Relaxed point defects in BeIn2O4 (Pnma)

Each is one defect in a periodic cell, named by the atoms that it adds and removes. Nearby atoms may have rearranged, and its site needn't be the most stable one. Unless it was free, the lattice is the bulk crystal's, which may come from another functional.

One O vacancy (Be12In24O47, charge +2), loosely relaxed in r2SCAN:
83
Lattice="0 -9.9313 0 -9.9338 0 0 0 0 -10.0379" pbc="T T T"
O -7.555 -5.815 -9.906
O -7.55 -2.468 -9.906
O -7.673 -9.091 -9.745
In -6.244 -7.456 -9.33
In -6.171 -4.136 -9.254
In -6.252 -0.817 -9.341
O 0.001 -7.767 -9.008
O -4.888 -9.105 -8.901
Be -1.568 -7.569 -8.895
O -4.856 -5.843 -8.893
O -4.853 -2.428 -8.892
Be -1.576 -0.734 -8.861
O -0.013 -0.585 -8.919
Be -1.705 -4.146 -8.833
O -0.194 -4.155 -8.678
In -8.921 -5.833 -8.222
In -8.933 -2.461 -8.229
In -8.711 -9.13 -7.74
O -2.391 -7.478 -7.569
O -7.549 -4.143 -7.601
O -2.542 -4.14 -7.526
O -2.418 -0.811 -7.545
O -7.442 -7.394 -7.444
O -7.42 -0.9 -7.446
In -3.909 -9.108 -6.971
In -3.941 -5.79 -6.939
In -3.941 -2.485 -6.93
O -5.178 -4.139 -6.5
O -5.064 -7.462 -6.278
O -9.798 -5.863 -6.257
Be -6.681 -4.136 -6.305
O -5.058 -0.816 -6.255
Be -6.575 -7.469 -6.15
O -9.797 -2.422 -6.247
O -9.882 -9.107 -6.055
Be -6.568 -0.812 -6.146
In -1.17 -4.141 -5.856
In -1.286 -7.435 -5.722
In -1.286 -0.849 -5.713
O -2.632 -9.103 -5.168
O -2.559 -5.762 -5.213
O -2.554 -2.523 -5.201
O -7.351 -4.135 -4.897
O -7.341 -7.581 -4.745
O -7.343 -0.692 -4.747
In -8.703 -5.784 -4.328
In -8.708 -2.486 -4.322
In -8.839 -9.102 -4.179
O -0.129 -7.399 -3.876
O -0.114 -4.14 -3.924
O -0.13 -0.868 -3.859
Be -3.335 -9.105 -3.792
O -4.761 -5.686 -3.757
Be -3.249 -5.722 -3.828
Be -3.239 -2.549 -3.814
O -4.753 -2.589 -3.747
O -4.87 -9.101 -3.601
In -5.852 -7.313 -3.191
In -5.848 -0.962 -3.195
In -6.012 -4.137 -3.1
O -7.4 -5.821 -2.575
O -7.398 -2.445 -2.575
O -2.47 -9.106 -2.503
O -2.457 -5.775 -2.494
O -2.446 -2.482 -2.482
In -1.059 -7.421 -1.944
In -1.012 -4.133 -1.92
In -1.036 -0.833 -1.911
O -9.674 -9.077 -1.578
O -9.769 -5.791 -1.37
O -9.762 -2.48 -1.366
Be -8.255 -5.824 -1.258
Be -8.249 -2.444 -1.256
O -5.122 -7.455 -1.19
O -5.12 -0.817 -1.191
O -5.105 -4.136 -1.132
In -3.76 -9.103 -0.755
In -3.741 -5.791 -0.725
In -3.735 -2.478 -0.721
O -2.37 -7.465 -0.184
O -2.39 -4.138 -0.176
O -2.363 -0.799 -0.166
Be -9.213 -8.989 -0.11

One O vacancy (Be12In24O47, charge +1, atomic moments summing to 0.6 μB), loosely relaxed in r2SCAN:
83
Lattice="0 -9.9313 0 -9.9338 0 0 0 0 -10.0379" pbc="T T T"
O -7.555 -5.806 -9.918
O -7.551 -2.477 -9.916
O -7.69 -9.092 -9.717
In -6.246 -7.46 -9.351
In -6.252 -0.814 -9.363
In -6.174 -4.137 -9.267
O -9.932 -7.766 -8.959
O -4.881 -9.106 -8.913
Be -1.564 -7.564 -8.881
O -4.854 -5.838 -8.903
Be -1.697 -4.146 -8.85
O -4.853 -2.435 -8.903
O -0.012 -0.575 -8.877
Be -1.57 -0.735 -8.849
O -0.187 -4.154 -8.7
In -8.921 -5.83 -8.232
In -8.935 -2.461 -8.235
In -8.681 -9.131 -7.682
O -7.54 -4.142 -7.604
O -2.371 -7.478 -7.549
O -7.426 -7.367 -7.486
O -2.528 -4.14 -7.536
O -7.403 -0.928 -7.489
O -2.397 -0.811 -7.529
In -3.889 -9.108 -6.983
In -3.919 -5.792 -6.956
In -3.92 -2.485 -6.95
O -5.16 -4.139 -6.497
O -5.044 -7.461 -6.333
O -9.815 -5.852 -6.271
Be -6.666 -4.137 -6.311
O -9.814 -2.434 -6.259
O -5.037 -0.818 -6.309
Be -6.551 -7.41 -6.199
Be -6.543 -0.873 -6.195
O -9.815 -9.106 -5.975
In -1.185 -4.142 -5.84
In -1.251 -7.448 -5.694
In -1.252 -0.833 -5.687
O -2.618 -9.103 -5.17
O -2.567 -5.769 -5.206
O -2.562 -2.515 -5.196
O -7.345 -4.136 -4.913
O -7.323 -7.454 -4.839
O -7.326 -0.816 -4.841
In -8.694 -5.789 -4.355
In -8.697 -2.482 -4.349
In -8.727 -9.1 -4.016
O -0.119 -7.393 -3.851
O -0.11 -4.14 -3.929
Be -3.339 -9.104 -3.8
Be -3.275 -5.746 -3.827
Be -3.267 -2.526 -3.815
O -0.119 -0.873 -3.837
O -4.785 -5.73 -3.728
O -4.778 -2.544 -3.718
O -4.863 -9.1 -3.648
In -5.93 -7.357 -3.183
In -5.926 -0.914 -3.189
In -6.012 -4.136 -3.117
O -7.427 -5.789 -2.573
O -7.424 -2.474 -2.573
O -2.484 -9.107 -2.505
O -2.465 -5.771 -2.498
O -2.457 -2.488 -2.487
In -1.068 -7.416 -1.941
In -1.012 -4.133 -1.928
In -1.046 -0.843 -1.909
O -9.768 -9.081 -1.472
O -9.789 -5.787 -1.333
Be -8.273 -5.808 -1.261
O -9.783 -2.485 -1.327
Be -8.267 -2.461 -1.258
O -5.122 -7.458 -1.197
O -5.12 -0.813 -1.199
O -5.109 -4.135 -1.147
In -3.757 -9.103 -0.757
In -3.754 -5.79 -0.739
In -3.748 -2.48 -0.734
O -2.372 -7.457 -0.168
O -2.396 -4.139 -0.185
O -2.366 -0.808 -0.151
Be -9.245 -8.991 -0.04

One Be vacancy (Be11In24O48, charge -2), loosely relaxed in r2SCAN:
83
Lattice="0 -9.9313 0 -9.9338 0 0 0 0 -10.0379" pbc="T T T"
O -7.543 -5.78 -9.906
O -7.542 -2.495 -9.906
O -7.501 -9.101 -9.694
In -6.224 -7.488 -9.327
In -6.199 -4.139 -9.311
In -6.228 -0.786 -9.328
O -4.766 -9.106 -8.852
O -4.862 -5.809 -8.883
O -4.864 -2.466 -8.884
Be -1.691 -7.454 -8.788
Be -1.69 -4.139 -8.809
Be -1.692 -0.823 -8.79
O -0.179 -4.137 -8.724
O -0.189 -7.473 -8.616
O -0.19 -0.801 -8.62
In -8.916 -5.791 -8.179
In -8.914 -2.482 -8.178
In -8.847 -9.104 -8.092
O -7.495 -4.137 -7.576
O -2.541 -7.439 -7.485
O -7.487 -7.323 -7.526
O -2.531 -4.14 -7.502
O -7.488 -0.949 -7.525
O -2.542 -0.839 -7.487
In -3.959 -5.803 -6.909
In -3.958 -2.477 -6.91
In -3.972 -9.107 -6.849
O -5.144 -4.14 -6.386
O -5.151 -7.441 -6.34
Be -6.657 -4.138 -6.272
O -5.151 -0.841 -6.338
Be -6.674 -7.398 -6.218
O -9.828 -5.747 -6.211
O -9.828 -2.527 -6.212
Be -6.675 -0.878 -6.218
O -9.73 -9.105 -6.105
In -1.164 -7.458 -5.807
In -1.165 -0.819 -5.809
In -1.25 -4.137 -5.735
O -2.513 -9.105 -5.192
O -2.591 -5.796 -5.172
O -2.592 -2.48 -5.171
O -7.387 -7.393 -4.863
O -7.349 -4.137 -4.894
O -7.387 -0.88 -4.862
In -8.7 -5.792 -4.309
In -8.7 -2.482 -4.31
In -8.816 -9.104 -3.889
O -0.181 -7.355 -3.898
O -0.117 -4.137 -3.859
O -0.183 -0.92 -3.901
O -4.742 -9.103 -3.835
Be -3.25 -9.105 -3.824
Be -3.286 -5.798 -3.787
Be -3.286 -2.479 -3.785
O -4.797 -5.789 -3.656
O -4.798 -2.487 -3.655
In -5.977 -7.489 -3.171
In -5.977 -0.785 -3.172
In -6.012 -4.139 -3.115
O -7.203 -9.103 -2.616
O -2.513 -9.107 -2.473
O -7.425 -5.759 -2.548
O -2.444 -5.784 -2.474
O -7.424 -2.516 -2.549
O -2.444 -2.494 -2.473
In -1.012 -7.457 -1.885
In -1.005 -4.139 -1.881
In -1.01 -0.819 -1.886
O -9.74 -9.103 -1.735
O -9.776 -5.791 -1.309
O -9.775 -2.484 -1.309
O -5.064 -7.44 -1.17
Be -8.257 -5.818 -1.243
O -5.083 -4.14 -1.154
Be -8.256 -2.457 -1.243
O -5.065 -0.836 -1.17
In -3.747 -9.104 -0.72
In -3.749 -5.802 -0.739
In -3.751 -2.477 -0.739
O -2.372 -7.439 -0.135
O -2.401 -4.139 -0.146
O -2.373 -0.838 -0.137

One Be vacancy (Be11In24O48, charge -1, atomic moments summing to 0.9 μB), loosely relaxed in r2SCAN:
83
Lattice="0 -9.9313 0 -9.9338 0 0 0 0 -10.0379" pbc="T T T"
O -7.542 -5.78 -9.896
O -7.543 -2.495 -9.897
O -7.464 -9.103 -9.658
In -6.216 -7.472 -9.306
In -6.192 -4.138 -9.302
In -6.218 -0.804 -9.308
O -4.767 -9.105 -8.871
O -4.849 -5.805 -8.883
O -4.849 -2.472 -8.883
Be -1.678 -7.456 -8.805
Be -1.687 -4.139 -8.807
Be -1.679 -0.82 -8.806
O -0.176 -4.137 -8.717
O -0.176 -7.47 -8.642
O -0.177 -0.805 -8.643
In -8.916 -5.791 -8.168
In -8.916 -2.481 -8.168
In -8.854 -9.103 -8.099
O -7.498 -4.136 -7.577
O -2.539 -7.44 -7.506
O -7.487 -7.339 -7.507
O -2.532 -4.14 -7.502
O -7.487 -0.93 -7.507
O -2.539 -0.837 -7.507
In -3.964 -9.106 -6.888
In -3.961 -5.801 -6.911
In -3.96 -2.477 -6.911
O -5.147 -4.139 -6.387
O -5.137 -7.449 -6.31
Be -6.659 -4.137 -6.274
O -5.137 -0.83 -6.309
Be -6.658 -7.417 -6.207
O -9.827 -5.76 -6.199
O -9.826 -2.515 -6.2
Be -6.658 -0.857 -6.207
O -9.787 -9.104 -6.125
In -1.209 -7.444 -5.81
In -1.248 -4.137 -5.752
In -1.209 -0.832 -5.811
O -2.568 -9.104 -5.175
O -2.596 -5.786 -5.174
O -2.597 -2.489 -5.173
O -7.353 -4.137 -4.892
O -7.381 -7.435 -4.839
O -7.381 -0.839 -4.838
In -8.701 -5.783 -4.312
In -8.702 -2.49 -4.314
In -8.808 -9.103 -4.084
O -0.182 -7.358 -3.913
O -0.123 -4.137 -3.861
O -0.182 -0.916 -3.914
Be -3.263 -9.104 -3.791
Be -3.292 -5.79 -3.789
Be -3.293 -2.487 -3.788
O -4.775 -9.103 -3.659
O -4.804 -5.787 -3.66
O -4.806 -2.489 -3.658
In -6.002 -7.444 -3.124
In -6.008 -4.139 -3.121
In -6.001 -0.83 -3.123
O -7.316 -9.104 -2.598
O -2.43 -9.106 -2.469
O -7.427 -5.77 -2.546
O -2.448 -5.782 -2.477
O -7.428 -2.504 -2.548
O -2.449 -2.498 -2.476
In -1.002 -7.424 -1.912
In -1.013 -4.141 -1.882
In -1.004 -0.857 -1.914
O -9.665 -9.106 -1.828
O -9.771 -5.791 -1.315
O -9.772 -2.488 -1.316
O -5.064 -7.446 -1.162
Be -8.253 -5.816 -1.231
O -5.088 -4.139 -1.155
Be -8.254 -2.46 -1.233
O -5.064 -0.832 -1.162
In -3.734 -9.105 -0.727
In -3.746 -5.797 -0.735
In -3.747 -2.481 -0.733
O -2.348 -7.453 -0.164
O -2.349 -0.824 -0.164
O -2.397 -4.139 -0.148

One In vacancy (Be12In23O48, charge -3), loosely relaxed in r2SCAN:
83
Lattice="0 -9.9313 0 -9.9338 0 0 0 0 -10.0379" pbc="T T T"
O -7.544 -9.106 -9.853
O -7.534 -5.778 -9.871
O -7.533 -2.5 -9.871
In -6.18 -7.454 -9.285
In -6.177 -4.141 -9.28
In -6.179 -0.823 -9.285
O -4.81 -9.105 -8.914
O -4.827 -5.787 -8.878
O -4.828 -2.493 -8.879
Be -1.665 -7.432 -8.829
O -0.155 -7.414 -8.784
Be -1.677 -4.141 -8.802
O -0.155 -0.867 -8.784
Be -1.665 -0.849 -8.829
O -0.167 -4.14 -8.702
In -8.946 -9.106 -8.175
In -8.917 -5.794 -8.145
In -8.916 -2.487 -8.146
O -7.493 -7.427 -7.573
O -7.494 -0.85 -7.573
O -2.488 -7.422 -7.507
O -7.481 -4.14 -7.55
O -2.512 -4.141 -7.488
O -2.488 -0.86 -7.507
In -3.877 -9.106 -6.95
In -3.92 -5.798 -6.899
In -3.921 -2.483 -6.901
O -5.115 -7.476 -6.478
O -5.117 -0.804 -6.479
O -0.05 -9.106 -6.382
O -5.137 -4.14 -6.373
Be -6.632 -7.394 -6.259
Be -6.634 -0.879 -6.259
O -9.834 -5.775 -6.211
Be -6.657 -4.139 -6.22
O -9.833 -2.505 -6.213
In -1.167 -7.487 -5.704
In -1.223 -4.14 -5.713
In -1.167 -0.795 -5.703
O -2.613 -9.107 -5.17
O -2.616 -5.772 -5.159
O -2.617 -2.507 -5.16
O -7.21 -7.16 -4.907
O -7.366 -4.137 -4.859
O -7.214 -1.102 -4.907
In -8.711 -5.846 -4.285
In -8.712 -2.425 -4.286
O -0.108 -4.138 -3.858
Be -3.292 -9.106 -3.789
O -0.282 -7.234 -3.839
Be -3.301 -5.782 -3.768
Be -3.302 -2.498 -3.769
O -0.28 -1.037 -3.84
O -4.788 -9.105 -3.639
O -4.805 -5.8 -3.601
O -4.805 -2.478 -3.601
In -6.085 -7.482 -3.147
In -6.028 -4.14 -3.134
In -6.085 -0.795 -3.148
O -2.436 -9.107 -2.485
O -7.438 -5.757 -2.497
O -2.456 -5.752 -2.462
O -7.438 -2.52 -2.498
O -2.456 -2.528 -2.463
O -7.284 -9.105 -2.434
In -0.976 -7.455 -1.903
In -1.016 -4.139 -1.905
In -0.975 -0.822 -1.904
O -9.751 -9.104 -1.271
Be -8.219 -9.105 -1.253
O -9.778 -5.772 -1.269
O -9.777 -2.506 -1.27
Be -8.266 -5.77 -1.202
Be -8.265 -2.507 -1.203
O -5.099 -7.432 -1.145
O -5.108 -4.14 -1.141
O -5.099 -0.848 -1.146
In -3.765 -9.107 -0.797
In -3.754 -5.792 -0.765
In -3.753 -2.487 -0.765
O -2.394 -7.453 -0.167
O -2.394 -0.827 -0.167
O -2.397 -4.141 -0.133

One In vacancy (Be12In23O48, charge -2, atomic moments summing to 0.9 μB), loosely relaxed in r2SCAN:
83
Lattice="0 -9.9313 0 -9.9338 0 0 0 0 -10.0379" pbc="T T T"
O -7.536 -5.786 -9.872
O -7.537 -2.489 -9.865
O -7.537 -9.107 -9.84
In -6.168 -7.449 -9.279
In -6.178 -4.139 -9.282
In -6.168 -0.832 -9.275
O -4.81 -9.107 -8.913
O -4.825 -5.787 -8.887
O -4.824 -2.492 -8.883
Be -1.671 -7.444 -8.831
O -0.151 -7.446 -8.779
Be -1.68 -4.142 -8.81
Be -1.674 -0.834 -8.823
O -0.154 -0.828 -8.768
O -0.167 -4.139 -8.712
In -8.917 -5.791 -8.152
In -8.906 -9.101 -8.135
In -8.917 -2.487 -8.147
O -7.495 -7.431 -7.57
O -7.486 -4.141 -7.554
O -7.499 -0.839 -7.566
O -2.485 -7.425 -7.508
O -2.51 -4.138 -7.494
O -2.488 -0.848 -7.5
In -3.884 -9.103 -6.946
In -3.92 -5.788 -6.909
In -3.924 -2.487 -6.904
O -5.114 -7.467 -6.478
O -5.12 -0.806 -6.475
O -0.048 -9.096 -6.362
O -5.14 -4.141 -6.378
Be -6.629 -7.396 -6.257
Be -6.635 -0.869 -6.252
O -9.834 -5.783 -6.221
Be -6.658 -4.137 -6.226
O -9.837 -2.488 -6.215
In -1.197 -7.464 -5.705
In -1.22 -4.137 -5.727
In -1.195 -0.795 -5.692
O -2.618 -9.096 -5.165
O -2.611 -5.773 -5.165
O -2.612 -2.506 -5.163
O -7.213 -7.179 -4.902
O -7.368 -4.132 -4.863
O -7.226 -1.069 -4.895
In -8.707 -5.844 -4.301
In -8.709 -2.423 -4.29
O -0.108 -4.145 -3.86
Be -3.3 -9.103 -3.785
O -0.261 -7.268 -3.846
Be -3.295 -5.777 -3.775
Be -3.298 -2.507 -3.774
O -0.278 -1.03 -3.841
O -4.8 -9.103 -3.631
O -4.796 -5.783 -3.606
O -4.8 -2.486 -3.612
In -6.057 -7.455 -3.161
In -6.06 -0.817 -3.158
In -6.032 -4.134 -3.131
O -2.438 -9.111 -2.484
O -7.438 -5.763 -2.506
O -2.448 -5.77 -2.469
O -7.441 -2.508 -2.499
O -2.455 -2.536 -2.464
O -7.291 -9.099 -2.399
In -0.999 -7.459 -1.916
In -1.012 -4.15 -1.901
In -1.002 -0.842 -1.915
O -9.748 -9.116 -1.285
O -9.776 -5.799 -1.275
O -9.781 -2.503 -1.26
Be -8.224 -9.107 -1.21
O -5.104 -7.438 -1.154
Be -8.259 -5.783 -1.207
Be -8.264 -2.5 -1.2
O -5.104 -0.843 -1.153
O -5.113 -4.14 -1.145
In -3.765 -9.109 -0.794
In -3.755 -5.792 -0.772
In -3.756 -2.492 -0.765
O -2.389 -7.457 -0.171
O -2.389 -0.832 -0.166
O -2.395 -4.149 -0.144

One interstitial O atom (Be12In24O49, charge -2), loosely relaxed in r2SCAN:
85
Lattice="0 -9.9313 0 -9.9338 0 0 0 0 -10.0379" pbc="T T T"
O -7.539 -2.483 -9.877
O -7.588 -9.334 -9.797
O -7.588 -5.563 -9.796
In -6.366 -7.449 -9.499
In -6.173 -4.114 -9.285
In -6.173 -0.852 -9.286
O -4.871 -9.081 -8.875
O -4.872 -5.817 -8.874
Be -1.662 -7.449 -8.761
Be -1.698 -4.13 -8.765
O -4.819 -2.483 -8.845
Be -1.697 -0.836 -8.764
O -0.158 -7.449 -8.62
O -0.202 -4.119 -8.591
O -0.202 -0.847 -8.59
In -8.9 -9.128 -8.128
In -8.901 -5.77 -8.129
In -8.893 -2.483 -8.125
O -7.475 -7.448 -7.565
O -2.522 -7.449 -7.459
O -7.487 -4.081 -7.528
O -2.559 -4.148 -7.469
O -7.486 -0.886 -7.529
O -2.558 -0.818 -7.469
In -3.982 -9.088 -6.906
In -3.982 -5.809 -6.905
In -3.96 -2.484 -6.863
O -5.143 -7.449 -6.301
O -5.14 -4.141 -6.333
O -5.14 -0.826 -6.332
O -9.819 -9.102 -6.151
Be -6.655 -7.449 -6.225
O -9.819 -5.795 -6.152
Be -6.657 -4.095 -6.241
O -9.836 -2.484 -6.155
Be -6.657 -0.871 -6.241
In -1.231 -4.145 -5.754
In -1.23 -0.822 -5.754
In -1.237 -7.448 -5.709
O -2.576 -2.483 -5.155
O -2.615 -9.101 -5.138
O -2.617 -5.796 -5.137
O -7.372 -4.08 -4.899
O -7.372 -0.886 -4.9
O -7.382 -7.449 -4.834
In -8.712 -9.137 -4.26
In -8.713 -5.762 -4.261
In -8.715 -2.483 -4.248
O -0.162 -4.124 -3.862
O -0.162 -0.842 -3.862
O -0.124 -7.449 -3.841
Be -3.253 -2.483 -3.764
Be -3.337 -9.072 -3.746
Be -3.338 -5.826 -3.745
O -4.765 -2.483 -3.681
O -4.846 -9.053 -3.606
O -4.847 -5.845 -3.604
In -5.974 -4.113 -3.137
In -5.974 -0.853 -3.138
In -6.163 -7.449 -2.935
O -7.477 -9.443 -2.597
O -7.479 -5.452 -2.596
O -2.455 -9.106 -2.454
O -2.456 -5.792 -2.453
O -7.388 -2.483 -2.538
O -2.42 -2.484 -2.456
In -0.993 -4.15 -1.863
In -0.994 -0.817 -1.864
In -0.977 -7.448 -1.833
O -9.788 -9.117 -1.295
O -7.68 -7.448 -1.293
O -9.789 -5.78 -1.293
O -9.743 -2.483 -1.347
Be -8.204 -8.913 -1.225
Be -8.204 -5.984 -1.224
Be -8.221 -2.483 -1.23
O -4.966 -7.449 -1.136
O -5.042 -4.122 -1.142
O -5.041 -0.844 -1.143
In -3.716 -9.113 -0.695
In -3.717 -5.785 -0.694
In -3.722 -2.482 -0.721
O -2.359 -7.449 -0.095
O -2.369 -4.123 -0.113
O -2.368 -0.843 -0.113

One interstitial O atom (Be12In24O49, charge -1, atomic moments summing to 0.9 μB), loosely relaxed in r2SCAN:
85
Lattice="0 -9.9313 0 -9.9338 0 0 0 0 -10.0379" pbc="T T T"
O -7.546 -2.491 -9.869
O -7.569 -9.287 -9.783
O -7.571 -5.635 -9.803
In -6.27 -7.457 -9.385
In -6.179 -4.122 -9.274
In -6.179 -0.859 -9.264
O -4.856 -9.092 -8.868
O -4.858 -5.814 -8.87
Be -1.671 -7.451 -8.774
Be -1.7 -4.132 -8.774
O -4.833 -2.489 -8.846
Be -1.701 -0.838 -8.771
O -0.161 -7.454 -8.654
O -0.199 -4.13 -8.616
O -0.2 -0.845 -8.612
In -8.914 -9.126 -8.119
In -8.915 -5.782 -8.125
In -8.91 -2.488 -8.129
O -7.477 -7.451 -7.56
O -2.518 -7.45 -7.465
O -7.497 -4.106 -7.53
O -2.551 -4.142 -7.47
O -7.498 -0.881 -7.517
O -2.552 -0.825 -7.468
In -3.961 -9.098 -6.894
In -3.96 -5.801 -6.897
In -3.959 -2.484 -6.866
O -5.133 -7.448 -6.318
O -5.145 -4.144 -6.345
O -5.144 -0.824 -6.341
O -9.816 -9.1 -6.15
Be -6.646 -7.449 -6.235
O -9.816 -5.797 -6.154
Be -6.658 -4.11 -6.237
O -9.83 -2.483 -6.154
Be -6.658 -0.857 -6.226
In -1.231 -4.139 -5.753
In -1.231 -0.826 -5.75
In -1.235 -7.448 -5.716
O -2.592 -9.102 -5.142
O -2.59 -5.793 -5.145
O -2.582 -2.482 -5.15
O -7.368 -4.092 -4.879
O -7.366 -0.855 -4.866
O -7.366 -7.446 -4.849
In -8.715 -9.118 -4.264
In -8.713 -5.77 -4.271
In -8.719 -2.48 -4.252
O -0.146 -4.128 -3.861
O -0.145 -0.832 -3.857
Be -3.303 -9.089 -3.756
O -0.117 -7.446 -3.837
Be -3.299 -5.804 -3.758
Be -3.272 -2.48 -3.766
O -4.785 -2.474 -3.671
O -4.815 -9.081 -3.638
O -4.81 -5.803 -3.642
In -6.041 -7.438 -3.06
In -5.981 -4.111 -3.128
In -5.983 -0.837 -3.117
O -7.426 -9.262 -2.579
O -7.419 -5.606 -2.599
O -2.452 -9.104 -2.452
O -2.45 -5.795 -2.453
O -7.402 -2.473 -2.529
O -2.438 -2.483 -2.458
In -1.015 -4.135 -1.869
In -1.015 -0.83 -1.865
In -0.982 -7.45 -1.833
O -9.8 -9.141 -1.303
O -9.794 -5.756 -1.319
O -9.756 -2.483 -1.341
Be -8.249 -8.955 -1.186
O -7.81 -7.451 -1.194
Be -8.241 -5.943 -1.223
Be -8.24 -2.483 -1.216
O -5.031 -7.449 -1.148
O -5.069 -4.131 -1.141
O -5.071 -0.837 -1.136
In -3.728 -9.115 -0.706
In -3.728 -5.786 -0.708
In -3.74 -2.483 -0.72
O -2.379 -7.449 -0.109
O -2.387 -4.126 -0.119
O -2.387 -0.843 -0.116

One interstitial Be atom (Be13In24O48, charge +2), loosely relaxed in r2SCAN:
85
Lattice="0 -9.9313 0 -9.9338 0 0 0 0 -10.0379" pbc="T T T"
O -7.584 -5.831 -9.897
O -7.586 -2.45 -9.898
O -7.665 -9.106 -9.806
Be -9.893 -9.101 -9.744
In -6.198 -7.444 -9.321
In -6.2 -4.141 -9.295
In -6.199 -0.839 -9.321
O -4.883 -9.107 -8.887
O -0.134 -7.778 -8.851
O -4.86 -5.806 -8.889
O -4.86 -2.475 -8.89
O -0.137 -0.493 -8.852
Be -1.694 -7.508 -8.82
Be -1.72 -4.14 -8.831
Be -1.694 -0.766 -8.82
O -0.201 -4.14 -8.706
In -8.936 -5.804 -8.209
In -8.934 -2.48 -8.207
In -8.638 -9.108 -7.697
O -7.536 -4.141 -7.602
O -7.45 -7.38 -7.518
O -2.473 -7.446 -7.504
O -2.539 -4.14 -7.514
O -7.45 -0.903 -7.518
O -2.474 -0.833 -7.504
In -3.939 -9.106 -6.931
In -3.946 -5.781 -6.923
In -3.945 -2.496 -6.924
O -5.174 -4.138 -6.44
O -5.09 -7.447 -6.341
O -9.833 -5.853 -6.254
Be -6.68 -4.14 -6.295
O -9.834 -2.427 -6.255
O -5.091 -0.832 -6.34
Be -6.585 -7.399 -6.2
Be -6.586 -0.882 -6.199
O -9.852 -9.107 -6.057
In -1.226 -4.141 -5.805
In -1.287 -7.439 -5.7
In -1.289 -0.843 -5.699
O -2.606 -9.106 -5.164
O -2.592 -5.776 -5.173
O -2.593 -2.505 -5.172
O -7.361 -7.47 -4.865
O -7.383 -4.14 -4.911
O -7.361 -0.813 -4.865
In -8.709 -5.791 -4.328
In -8.712 -2.489 -4.327
In -8.708 -9.106 -4.218
O -0.136 -4.14 -3.91
Be -3.316 -9.106 -3.789
O -0.125 -7.443 -3.844
Be -3.331 -5.763 -3.809
Be -3.331 -2.518 -3.808
O -0.126 -0.837 -3.842
O -4.839 -5.776 -3.698
O -4.839 -2.506 -3.693
O -4.813 -9.107 -3.616
In -5.995 -7.434 -3.131
In -6.039 -4.142 -3.128
In -5.996 -0.85 -3.13
O -7.46 -5.799 -2.558
O -7.461 -2.481 -2.558
O -7.429 -9.108 -2.512
O -2.429 -9.107 -2.493
O -2.491 -5.775 -2.493
O -2.489 -2.506 -2.492
In -1.11 -7.392 -1.962
In -1.11 -0.886 -1.958
In -1.032 -4.141 -1.907
O -9.817 -5.811 -1.304
O -9.819 -2.468 -1.302
O -9.794 -9.104 -1.237
Be -8.21 -9.106 -1.221
O -5.108 -7.447 -1.161
Be -8.294 -5.807 -1.248
O -5.134 -4.141 -1.153
Be -8.296 -2.473 -1.249
O -5.109 -0.833 -1.16
In -3.776 -9.106 -0.77
In -3.769 -5.783 -0.74
In -3.77 -2.496 -0.741
O -2.386 -7.473 -0.165
O -2.416 -4.141 -0.169
O -2.388 -0.807 -0.165

One interstitial In atom (Be12In25O48, charge +3), loosely relaxed in r2SCAN:
85
Lattice="0 -9.9313 0 -9.9338 0 0 0 0 -10.0379" pbc="T T T"
O -7.552 -5.783 -9.952
O -7.553 -2.492 -9.954
O -7.552 -9.105 -9.895
In -6.209 -4.139 -9.366
In -6.222 -7.432 -9.331
In -6.223 -0.847 -9.329
O -4.871 -9.106 -8.985
Be -1.633 -7.402 -8.892
O -4.868 -5.794 -8.867
O -4.868 -2.484 -8.865
Be -1.634 -0.876 -8.892
O -0.139 -7.453 -8.793
Be -1.709 -4.139 -8.832
O -0.141 -0.822 -8.794
O -0.209 -4.137 -8.716
In -8.949 -9.104 -8.175
In -8.949 -5.768 -8.23
In -8.949 -2.505 -8.231
O -7.55 -7.38 -7.622
O -2.466 -7.377 -7.563
O -7.496 -4.135 -7.617
O -7.552 -0.892 -7.623
O -2.467 -0.904 -7.563
O -2.539 -4.14 -7.515
In -3.662 -9.107 -7.329
In -3.938 -5.758 -6.937
In -3.937 -2.522 -6.935
O -5.173 -7.538 -6.53
O -5.175 -0.746 -6.533
Be -6.73 -7.259 -6.38
Be -6.732 -1.022 -6.382
Be -6.678 -4.139 -6.304
O -5.157 -4.141 -6.343
O -9.843 -9.108 -6.181
O -9.803 -5.799 -6.216
O -9.805 -2.481 -6.218
In -1.221 -7.429 -5.773
In -1.234 -4.141 -5.802
In -1.223 -0.854 -5.773
O -2.712 -9.106 -5.261
In -5.615 -9.109 -5.224
O -2.611 -5.821 -5.205
O -2.612 -2.461 -5.204
O -7.231 -7.579 -4.915
O -7.384 -4.142 -4.916
O -7.232 -0.705 -4.915
In -8.77 -5.752 -4.314
In -8.77 -2.531 -4.318
In -8.811 -9.108 -4.207
O -0.117 -7.419 -3.889
O -0.19 -4.141 -3.904
O -0.118 -0.865 -3.888
Be -3.185 -9.106 -3.783
O -4.857 -5.869 -3.759
Be -3.323 -5.83 -3.817
Be -3.324 -2.451 -3.816
O -4.858 -2.413 -3.759
O -4.723 -9.107 -3.433
In -5.957 -4.144 -3.227
In -6.086 -7.327 -2.887
In -6.086 -0.957 -2.886
O -7.363 -9.109 -2.555
O -7.488 -5.749 -2.593
O -7.489 -2.534 -2.594
O -2.367 -9.107 -2.51
O -2.496 -5.81 -2.505
O -2.497 -2.47 -2.503
In -1.015 -7.43 -1.891
In -1.09 -4.141 -1.942
In -1.015 -0.853 -1.89
O -9.722 -9.107 -1.512
O -9.814 -5.759 -1.361
O -9.815 -2.523 -1.36
Be -8.314 -5.746 -1.255
Be -8.314 -2.534 -1.256
Be -8.246 -9.107 -1.231
O -5.1 -4.139 -1.224
O -5.063 -7.436 -1.109
O -5.065 -0.843 -1.109
In -3.719 -9.106 -0.808
In -3.738 -5.777 -0.722
In -3.738 -2.501 -0.72
O -2.397 -7.457 -0.187
O -2.415 -4.14 -0.165
O -2.397 -0.821 -0.187
